Relaxed structures from a DFT study of Ir(CH2CHCH2)(CH2CCH2) adsorbed on Ir(111)

They can include metastable forms and reference structures, such as a clean host or a free molecule. Learned potentials proposed many of the starting structures, and made any amorphous part.

A slab (C6H9Ir97), relaxed in rev-vdW-DF2 with the first 64 atoms held:
112
Lattice="10.9144 0 0 -5.4572 9.4522 0 0 0 30" pbc="T T F"
Ir 1.364 0.788 6
Ir 4.093 0.788 6
Ir 6.822 0.788 6
Ir 9.55 0.788 6
Ir 0 3.151 6
Ir 2.729 3.151 6
Ir 5.457 3.151 6
Ir 8.186 3.151 6
Ir -1.364 5.514 6
Ir 1.364 5.514 6
Ir 4.093 5.514 6
Ir 6.822 5.514 6
Ir -2.729 7.877 6
Ir 0 7.877 6
Ir 2.729 7.877 6
Ir 5.457 7.877 6
Ir 0 0 8.228
Ir 2.729 0 8.228
Ir 5.457 0 8.228
Ir 8.186 0 8.228
Ir -1.364 2.363 8.228
Ir 1.364 2.363 8.228
Ir 4.093 2.363 8.228
Ir 6.822 2.363 8.228
Ir -2.729 4.726 8.228
Ir 0 4.726 8.228
Ir 2.729 4.726 8.228
Ir 5.457 4.726 8.228
Ir -4.093 7.089 8.228
Ir -1.364 7.089 8.228
Ir 1.364 7.089 8.228
Ir 4.093 7.089 8.228
Ir 0 1.575 10.456
Ir 2.729 1.575 10.456
Ir 5.457 1.575 10.456
Ir 8.186 1.575 10.456
Ir -1.364 3.938 10.456
Ir 1.364 3.938 10.456
Ir 4.093 3.938 10.456
Ir 6.822 3.938 10.456
Ir -2.729 6.301 10.456
Ir 0 6.301 10.456
Ir 2.729 6.301 10.456
Ir 5.457 6.301 10.456
Ir -4.093 8.665 10.456
Ir -1.364 8.665 10.456
Ir 1.364 8.665 10.456
Ir 4.093 8.665 10.456
Ir 1.364 0.788 12.684
Ir 4.093 0.788 12.684
Ir 6.822 0.788 12.684
Ir 9.55 0.788 12.684
Ir 0 3.151 12.684
Ir 2.729 3.151 12.684
Ir 5.457 3.151 12.684
Ir 8.186 3.151 12.684
Ir -1.364 5.514 12.684
Ir 1.364 5.514 12.684
Ir 4.093 5.514 12.684
Ir 6.822 5.514 12.684
Ir -2.729 7.877 12.684
Ir 0 7.877 12.684
Ir 2.729 7.877 12.684
Ir 5.457 7.877 12.684
Ir -1.359 2.355 14.9
Ir 1.371 2.363 14.886
Ir 4.102 2.364 14.898
Ir 6.836 2.362 14.901
Ir -2.719 4.749 14.91
Ir 0.007 4.731 14.895
Ir 2.743 4.738 14.908
Ir 5.471 4.735 14.89
Ir -4.079 7.093 14.916
Ir -1.365 7.09 14.913
Ir 1.37 7.086 14.931
Ir 4.089 7.091 14.91
Ir -5.448 9.438 14.906
Ir -2.733 9.44 14.905
Ir 0.008 9.44 14.906
Ir 2.714 9.431 14.91
Ir 0.015 1.574 17.076
Ir 2.729 1.604 17.066
Ir 5.506 1.605 17.085
Ir 8.191 1.567 17.079
Ir -1.35 3.904 17.075
Ir 1.382 3.911 17.066
Ir 4.127 3.926 17.075
Ir 6.844 3.945 17.079
Ir 0.086 6.188 17.083
Ir 5.473 6.279 17.068
Ir 4.121 8.68 17.055
Ir -1.362 8.825 17.054
Ir 2.78 6.303 17.204
Ir -4.072 8.669 17.195
Ir -2.72 6.288 17.268
Ir 1.347 8.619 17.35
Ir -0.699 7.464 19.031
C -2.754 7.013 19.192
C -3.695 8.175 19.234
C 2.667 6.783 19.285
C 1.941 8.09 19.442
H 2.612 8.949 19.608
H 2.126 5.944 19.749
H 3.7 6.82 19.659
H 6.269 7.887 19.715
H -3.283 9.061 19.746
H -1.799 5.378 20.308
C -2.085 6.435 20.32
C 0.75 8.084 20.354
H 0.477 9.087 20.72
H 0.839 7.376 21.195
H -2.276 6.859 21.314

A slab (C6H9Ir97), relaxed in rev-vdW-DF2 with the first 64 atoms held:
112
Lattice="10.9144 0 0 -5.4572 9.4522 0 0 0 30" pbc="T T F"
Ir 1.364 0.788 6
Ir 4.093 0.788 6
Ir 6.822 0.788 6
Ir 9.55 0.788 6
Ir 0 3.151 6
Ir 2.729 3.151 6
Ir 5.457 3.151 6
Ir 8.186 3.151 6
Ir -1.364 5.514 6
Ir 1.364 5.514 6
Ir 4.093 5.514 6
Ir 6.822 5.514 6
Ir -2.729 7.877 6
Ir 0 7.877 6
Ir 2.729 7.877 6
Ir 5.457 7.877 6
Ir 0 0 8.228
Ir 2.729 0 8.228
Ir 5.457 0 8.228
Ir 8.186 0 8.228
Ir -1.364 2.363 8.228
Ir 1.364 2.363 8.228
Ir 4.093 2.363 8.228
Ir 6.822 2.363 8.228
Ir -2.729 4.726 8.228
Ir 0 4.726 8.228
Ir 2.729 4.726 8.228
Ir 5.457 4.726 8.228
Ir -4.093 7.089 8.228
Ir -1.364 7.089 8.228
Ir 1.364 7.089 8.228
Ir 4.093 7.089 8.228
Ir 0 1.575 10.456
Ir 2.729 1.575 10.456
Ir 5.457 1.575 10.456
Ir 8.186 1.575 10.456
Ir -1.364 3.938 10.456
Ir 1.364 3.938 10.456
Ir 4.093 3.938 10.456
Ir 6.822 3.938 10.456
Ir -2.729 6.301 10.456
Ir 0 6.301 10.456
Ir 2.729 6.301 10.456
Ir 5.457 6.301 10.456
Ir -4.093 8.665 10.456
Ir -1.364 8.665 10.456
Ir 1.364 8.665 10.456
Ir 4.093 8.665 10.456
Ir 1.364 0.788 12.684
Ir 4.093 0.788 12.684
Ir 6.822 0.788 12.684
Ir 9.55 0.788 12.684
Ir 0 3.151 12.684
Ir 2.729 3.151 12.684
Ir 5.457 3.151 12.684
Ir 8.186 3.151 12.684
Ir -1.364 5.514 12.684
Ir 1.364 5.514 12.684
Ir 4.093 5.514 12.684
Ir 6.822 5.514 12.684
Ir -2.729 7.877 12.684
Ir 0 7.877 12.684
Ir 2.729 7.877 12.684
Ir 5.457 7.877 12.684
Ir 0 0.011 14.901
Ir 2.731 0.004 14.893
Ir 1.363 2.346 14.931
Ir 4.083 2.349 14.925
Ir -1.343 2.352 14.918
Ir 6.829 2.36 14.898
Ir -2.718 4.724 14.896
Ir 0.001 4.715 14.9
Ir 2.731 4.713 14.894
Ir 5.466 4.722 14.897
Ir -4.08 7.102 14.919
Ir -1.364 7.087 14.909
Ir 1.367 7.085 14.897
Ir 4.102 7.087 14.899
Ir -0.017 9.44 14.917
Ir 2.731 9.451 14.894
Ir 5.511 1.572 17.073
Ir 8.199 1.566 17.08
Ir -1.351 3.932 17.083
Ir 6.838 3.934 17.081
Ir 1.364 3.963 17.078
Ir 4.121 3.952 17.071
Ir -2.728 6.288 17.138
Ir 0.031 6.28 17.081
Ir 2.743 6.286 17.087
Ir 5.451 6.286 17.088
Ir -4.061 8.632 17.07
Ir -1.322 8.637 17.148
Ir 4.074 8.636 17.06
Ir 1.38 8.657 17.081
Ir -0.002 1.542 17.208
Ir 2.779 1.608 17.153
C 1.841 0.523 19.162
C 0.42 0.938 19.249
Ir -2.811 8.038 19.229
C 2.799 1.604 19.29
H 10.639 0.14 19.535
H 3.809 1.37 19.629
H 2.412 2.552 19.69
H 0.269 1.845 19.856
H -1.94 5.321 19.888
C -2.316 6.212 20.391
H -0.39 7.251 20.418
C -1.441 7.271 20.719
H -3.25 6.075 20.95
C -2.064 8.471 21.193
H -1.452 9.365 21.324
H -2.908 8.389 21.889

A slab (C6H9Ir97), relaxed in rev-vdW-DF2 with the first 64 atoms held:
112
Lattice="10.9144 0 0 -5.4572 9.4522 0 0 0 30" pbc="T T F"
Ir 1.364 0.788 6
Ir 4.093 0.788 6
Ir 6.822 0.788 6
Ir 9.55 0.788 6
Ir 0 3.151 6
Ir 2.729 3.151 6
Ir 5.457 3.151 6
Ir 8.186 3.151 6
Ir -1.364 5.514 6
Ir 1.364 5.514 6
Ir 4.093 5.514 6
Ir 6.822 5.514 6
Ir -2.729 7.877 6
Ir 0 7.877 6
Ir 2.729 7.877 6
Ir 5.457 7.877 6
Ir 0 0 8.228
Ir 2.729 0 8.228
Ir 5.457 0 8.228
Ir 8.186 0 8.228
Ir -1.364 2.363 8.228
Ir 1.364 2.363 8.228
Ir 4.093 2.363 8.228
Ir 6.822 2.363 8.228
Ir -2.729 4.726 8.228
Ir 0 4.726 8.228
Ir 2.729 4.726 8.228
Ir 5.457 4.726 8.228
Ir -4.093 7.089 8.228
Ir -1.364 7.089 8.228
Ir 1.364 7.089 8.228
Ir 4.093 7.089 8.228
Ir 0 1.575 10.456
Ir 2.729 1.575 10.456
Ir 5.457 1.575 10.456
Ir 8.186 1.575 10.456
Ir -1.364 3.938 10.456
Ir 1.364 3.938 10.456
Ir 4.093 3.938 10.456
Ir 6.822 3.938 10.456
Ir -2.729 6.301 10.456
Ir 0 6.301 10.456
Ir 2.729 6.301 10.456
Ir 5.457 6.301 10.456
Ir -4.093 8.665 10.456
Ir -1.364 8.665 10.456
Ir 1.364 8.665 10.456
Ir 4.093 8.665 10.456
Ir 1.364 0.788 12.684
Ir 4.093 0.788 12.684
Ir 6.822 0.788 12.684
Ir 9.55 0.788 12.684
Ir 0 3.151 12.684
Ir 2.729 3.151 12.684
Ir 5.457 3.151 12.684
Ir 8.186 3.151 12.684
Ir -1.364 5.514 12.684
Ir 1.364 5.514 12.684
Ir 4.093 5.514 12.684
Ir 6.822 5.514 12.684
Ir -2.729 7.877 12.684
Ir 0 7.877 12.684
Ir 2.729 7.877 12.684
Ir 5.457 7.877 12.684
Ir 0.005 0.013 14.894
Ir 8.198 0.015 14.918
Ir 6.85 2.346 14.917
Ir -1.357 2.361 14.922
Ir 1.361 2.382 14.942
Ir 4.097 2.362 14.894
Ir -0.001 4.72 14.932
Ir 2.706 4.711 14.917
Ir 5.455 4.721 14.89
Ir 8.189 4.718 14.879
Ir -4.082 7.09 14.881
Ir -1.34 7.078 14.908
Ir 1.367 7.073 14.909
Ir 4.091 7.09 14.893
Ir -2.713 9.449 14.895
Ir 0.02 9.448 14.887
Ir 0.107 1.449 17.114
Ir 2.796 1.529 17.076
Ir 5.476 1.561 17.074
Ir 4.142 3.924 17.065
Ir -1.451 4.022 17.061
Ir 6.819 3.955 17.06
Ir -2.736 6.311 17.062
Ir 2.774 6.322 17.054
Ir 5.477 6.297 17.067
Ir -4.066 8.632 17.071
Ir 4.13 8.646 17.077
Ir -1.331 8.657 17.074
Ir 1.379 8.665 17.067
Ir 0.028 6.314 17.221
Ir 8.214 1.548 17.322
Ir 1.436 3.921 17.353
Ir -0.569 2.978 19.047
C 0.236 5.893 19.322
C 2.103 4.153 19.439
C 0.716 4.486 19.356
C 7.888 1.467 19.485
H 7.465 0.463 19.629
H 2.826 4.959 19.625
H 7.135 2.24 19.693
H 2.411 3.175 19.816
H -0.763 6.032 19.754
H 0.955 6.598 19.769
C 9.124 1.666 20.26
H 9.719 0.766 20.463
C -1.474 2.869 20.97
H 8.678 3.65 21.066
H -0.741 2.834 21.779

A slab (C6H9Ir97), relaxed in rev-vdW-DF2 with the first 64 atoms held:
112
Lattice="10.9144 0 0 -5.4572 9.4522 0 0 0 30" pbc="T T F"
Ir 1.364 0.788 6
Ir 4.093 0.788 6
Ir 6.822 0.788 6
Ir 9.55 0.788 6
Ir 0 3.151 6
Ir 2.729 3.151 6
Ir 5.457 3.151 6
Ir 8.186 3.151 6
Ir -1.364 5.514 6
Ir 1.364 5.514 6
Ir 4.093 5.514 6
Ir 6.822 5.514 6
Ir -2.729 7.877 6
Ir 0 7.877 6
Ir 2.729 7.877 6
Ir 5.457 7.877 6
Ir 0 0 8.228
Ir 2.729 0 8.228
Ir 5.457 0 8.228
Ir 8.186 0 8.228
Ir -1.364 2.363 8.228
Ir 1.364 2.363 8.228
Ir 4.093 2.363 8.228
Ir 6.822 2.363 8.228
Ir -2.729 4.726 8.228
Ir 0 4.726 8.228
Ir 2.729 4.726 8.228
Ir 5.457 4.726 8.228
Ir -4.093 7.089 8.228
Ir -1.364 7.089 8.228
Ir 1.364 7.089 8.228
Ir 4.093 7.089 8.228
Ir 0 1.575 10.456
Ir 2.729 1.575 10.456
Ir 5.457 1.575 10.456
Ir 8.186 1.575 10.456
Ir -1.364 3.938 10.456
Ir 1.364 3.938 10.456
Ir 4.093 3.938 10.456
Ir 6.822 3.938 10.456
Ir -2.729 6.301 10.456
Ir 0 6.301 10.456
Ir 2.729 6.301 10.456
Ir 5.457 6.301 10.456
Ir -4.093 8.665 10.456
Ir -1.364 8.665 10.456
Ir 1.364 8.665 10.456
Ir 4.093 8.665 10.456
Ir 1.364 0.788 12.684
Ir 4.093 0.788 12.684
Ir 6.822 0.788 12.684
Ir 9.55 0.788 12.684
Ir 0 3.151 12.684
Ir 2.729 3.151 12.684
Ir 5.457 3.151 12.684
Ir 8.186 3.151 12.684
Ir -1.364 5.514 12.684
Ir 1.364 5.514 12.684
Ir 4.093 5.514 12.684
Ir 6.822 5.514 12.684
Ir -2.729 7.877 12.684
Ir 0 7.877 12.684
Ir 2.729 7.877 12.684
Ir 5.457 7.877 12.684
Ir 0.011 0 14.889
Ir 2.727 0.003 14.915
Ir 8.198 0 14.903
Ir -1.335 2.351 14.911
Ir 1.382 2.366 14.919
Ir 4.081 2.353 14.909
Ir 6.83 2.354 14.902
Ir -2.725 4.72 14.897
Ir 0.014 4.711 14.909
Ir 2.718 4.713 14.918
Ir 5.445 4.724 14.895
Ir -4.093 7.096 14.9
Ir -1.363 7.084 14.901
Ir 1.369 7.081 14.896
Ir 4.092 7.099 14.925
Ir 0 9.448 14.899
Ir 0.004 1.554 17.117
Ir 2.79 1.558 17.147
Ir 5.479 1.566 17.078
Ir 8.177 1.583 17.08
Ir 4.108 3.934 17.077
Ir 6.815 3.929 17.08
Ir -1.4 3.954 17.055
Ir -2.731 6.287 17.08
Ir 0.004 6.307 17.082
Ir 2.725 6.292 17.084
Ir 5.461 6.264 17.078
Ir -4.069 8.599 17.122
Ir -1.337 8.634 17.075
Ir 4.072 8.643 17.143
Ir 1.369 8.654 17.079
Ir 1.332 3.966 17.207
C 1.02 1.873 19.01
Ir 10.842 0.064 19.225
C 2.421 1.444 19.233
C 0.812 3.322 19.226
H -0.216 3.613 19.477
H 2.596 0.409 19.552
H 3.019 2.158 19.819
H 1.543 3.802 19.896
H 5.052 6.776 19.975
C 5.393 7.705 20.438
H 3.362 8.46 20.769
H 6.398 7.666 20.871
C 4.431 8.64 20.91
C 10.378 0.486 21.275
H 9.662 1.287 21.471
H 0.413 0.573 21.815

A slab (C6H9Ir97), relaxed in rev-vdW-DF2 with the first 64 atoms held:
112
Lattice="10.9144 0 0 -5.4572 9.4522 0 0 0 30" pbc="T T F"
Ir 1.364 0.788 6
Ir 4.093 0.788 6
Ir 6.822 0.788 6
Ir 9.55 0.788 6
Ir 0 3.151 6
Ir 2.729 3.151 6
Ir 5.457 3.151 6
Ir 8.186 3.151 6
Ir -1.364 5.514 6
Ir 1.364 5.514 6
Ir 4.093 5.514 6
Ir 6.822 5.514 6
Ir -2.729 7.877 6
Ir 0 7.877 6
Ir 2.729 7.877 6
Ir 5.457 7.877 6
Ir 0 0 8.228
Ir 2.729 0 8.228
Ir 5.457 0 8.228
Ir 8.186 0 8.228
Ir -1.364 2.363 8.228
Ir 1.364 2.363 8.228
Ir 4.093 2.363 8.228
Ir 6.822 2.363 8.228
Ir -2.729 4.726 8.228
Ir 0 4.726 8.228
Ir 2.729 4.726 8.228
Ir 5.457 4.726 8.228
Ir -4.093 7.089 8.228
Ir -1.364 7.089 8.228
Ir 1.364 7.089 8.228
Ir 4.093 7.089 8.228
Ir 0 1.575 10.456
Ir 2.729 1.575 10.456
Ir 5.457 1.575 10.456
Ir 8.186 1.575 10.456
Ir -1.364 3.938 10.456
Ir 1.364 3.938 10.456
Ir 4.093 3.938 10.456
Ir 6.822 3.938 10.456
Ir -2.729 6.301 10.456
Ir 0 6.301 10.456
Ir 2.729 6.301 10.456
Ir 5.457 6.301 10.456
Ir -4.093 8.665 10.456
Ir -1.364 8.665 10.456
Ir 1.364 8.665 10.456
Ir 4.093 8.665 10.456
Ir 1.364 0.788 12.684
Ir 4.093 0.788 12.684
Ir 6.822 0.788 12.684
Ir 9.55 0.788 12.684
Ir 0 3.151 12.684
Ir 2.729 3.151 12.684
Ir 5.457 3.151 12.684
Ir 8.186 3.151 12.684
Ir -1.364 5.514 12.684
Ir 1.364 5.514 12.684
Ir 4.093 5.514 12.684
Ir 6.822 5.514 12.684
Ir -2.729 7.877 12.684
Ir 0 7.877 12.684
Ir 2.729 7.877 12.684
Ir 5.457 7.877 12.684
Ir 2.732 0.007 14.933
Ir 1.381 2.357 14.901
Ir 4.103 2.368 14.918
Ir 6.815 2.368 14.911
Ir 9.55 2.356 14.887
Ir -0.008 4.723 14.897
Ir 2.748 4.714 14.913
Ir 5.457 4.711 14.927
Ir 8.168 4.714 14.905
Ir -4.078 7.096 14.904
Ir -1.371 7.112 14.91
Ir 1.359 7.08 14.894
Ir 4.103 7.076 14.886
Ir -5.441 9.444 14.908
Ir -0.008 9.444 14.899
Ir 2.734 9.445 14.895
Ir 5.585 1.481 17.055
Ir -0.002 1.572 17.069
Ir 2.642 1.594 17.109
Ir 8.224 1.557 17.067
Ir -1.363 3.92 17.073
Ir 1.32 3.942 17.063
Ir -2.722 6.253 17.052
Ir 0.005 6.29 17.076
Ir 2.723 6.312 17.064
Ir 5.46 6.324 17.056
Ir 1.402 8.615 17.073
Ir 4.102 8.652 17.072
Ir 6.827 3.923 17.222
Ir -4.085 8.632 17.211
Ir 4.073 3.981 17.312
Ir -1.37 8.647 17.269
Ir 4.215 1.622 19.067
C 4.844 3.491 19.319
C 6.307 3.782 19.305
C -3.541 8.519 19.275
C 3.854 4.519 19.43
C -2.043 8.448 19.379
H -1.667 7.426 19.554
H 6.921 2.972 19.721
H 4.181 5.536 19.683
H -4.04 7.627 19.682
H -3.955 9.43 19.733
H 2.846 4.272 19.772
H 6.545 4.736 19.806
C -1.375 9.449 20.287
H -0.375 9.129 20.622
H 3.448 0.286 21.148

A slab (C6H9Ir97), relaxed in rev-vdW-DF2 with the first 64 atoms held:
112
Lattice="10.9144 0 0 -5.4572 9.4522 0 0 0 30" pbc="T T F"
Ir 1.364 0.788 6
Ir 4.093 0.788 6
Ir 6.822 0.788 6
Ir 9.55 0.788 6
Ir 0 3.151 6
Ir 2.729 3.151 6
Ir 5.457 3.151 6
Ir 8.186 3.151 6
Ir -1.364 5.514 6
Ir 1.364 5.514 6
Ir 4.093 5.514 6
Ir 6.822 5.514 6
Ir -2.729 7.877 6
Ir 0 7.877 6
Ir 2.729 7.877 6
Ir 5.457 7.877 6
Ir 0 0 8.228
Ir 2.729 0 8.228
Ir 5.457 0 8.228
Ir 8.186 0 8.228
Ir -1.364 2.363 8.228
Ir 1.364 2.363 8.228
Ir 4.093 2.363 8.228
Ir 6.822 2.363 8.228
Ir -2.729 4.726 8.228
Ir 0 4.726 8.228
Ir 2.729 4.726 8.228
Ir 5.457 4.726 8.228
Ir -4.093 7.089 8.228
Ir -1.364 7.089 8.228
Ir 1.364 7.089 8.228
Ir 4.093 7.089 8.228
Ir 0 1.575 10.456
Ir 2.729 1.575 10.456
Ir 5.457 1.575 10.456
Ir 8.186 1.575 10.456
Ir -1.364 3.938 10.456
Ir 1.364 3.938 10.456
Ir 4.093 3.938 10.456
Ir 6.822 3.938 10.456
Ir -2.729 6.301 10.456
Ir 0 6.301 10.456
Ir 2.729 6.301 10.456
Ir 5.457 6.301 10.456
Ir -4.093 8.665 10.456
Ir -1.364 8.665 10.456
Ir 1.364 8.665 10.456
Ir 4.093 8.665 10.456
Ir 1.364 0.788 12.684
Ir 4.093 0.788 12.684
Ir 6.822 0.788 12.684
Ir 9.55 0.788 12.684
Ir 0 3.151 12.684
Ir 2.729 3.151 12.684
Ir 5.457 3.151 12.684
Ir 8.186 3.151 12.684
Ir -1.364 5.514 12.684
Ir 1.364 5.514 12.684
Ir 4.093 5.514 12.684
Ir 6.822 5.514 12.684
Ir -2.729 7.877 12.684
Ir 0 7.877 12.684
Ir 2.729 7.877 12.684
Ir 5.457 7.877 12.684
Ir 2.747 0.002 14.892
Ir 5.467 0.024 14.915
Ir 8.191 0.011 14.898
Ir -1.368 2.37 14.93
Ir 1.37 2.368 14.895
Ir 4.109 2.366 14.916
Ir 6.818 2.363 14.907
Ir -0.015 4.71 14.92
Ir 2.737 4.718 14.905
Ir 5.451 4.708 14.912
Ir 8.189 4.712 14.912
Ir -4.085 7.081 14.893
Ir -1.35 7.089 14.896
Ir 1.371 7.086 14.901
Ir 4.097 7.082 14.891
Ir -5.448 9.451 14.89
Ir 2.723 1.55 17.07
Ir 8.28 1.495 17.102
Ir 0.046 1.552 17.074
Ir 1.388 3.926 17.066
Ir 6.833 4.055 17.072
Ir -2.694 6.323 17.078
Ir 0.015 6.314 17.069
Ir 2.742 6.301 17.075
Ir 5.466 6.317 17.07
Ir 1.39 8.639 17.079
Ir 4.12 8.639 17.071
Ir -4.07 8.652 17.077
Ir -1.345 8.666 17.075
Ir 4.094 3.945 17.187
Ir 5.477 1.563 17.276
Ir -1.349 3.931 17.326
Ir 7.331 2.586 19.148
C 5.255 2.22 19.178
C 4.38 3.427 19.228
C -0.941 4.096 19.43
H -0.462 5.075 19.584
H 3.408 3.188 19.692
H -0.247 3.288 19.701
H 4.834 4.282 19.758
C -2.226 3.995 20.144
H 6.057 0.47 20.236
H -2.79 4.931 20.244
C 5.843 1.542 20.296
C 8.345 2.893 20.984
H 9.081 2.096 21.142
H 5.639 1.922 21.304
H 7.657 3.054 21.817
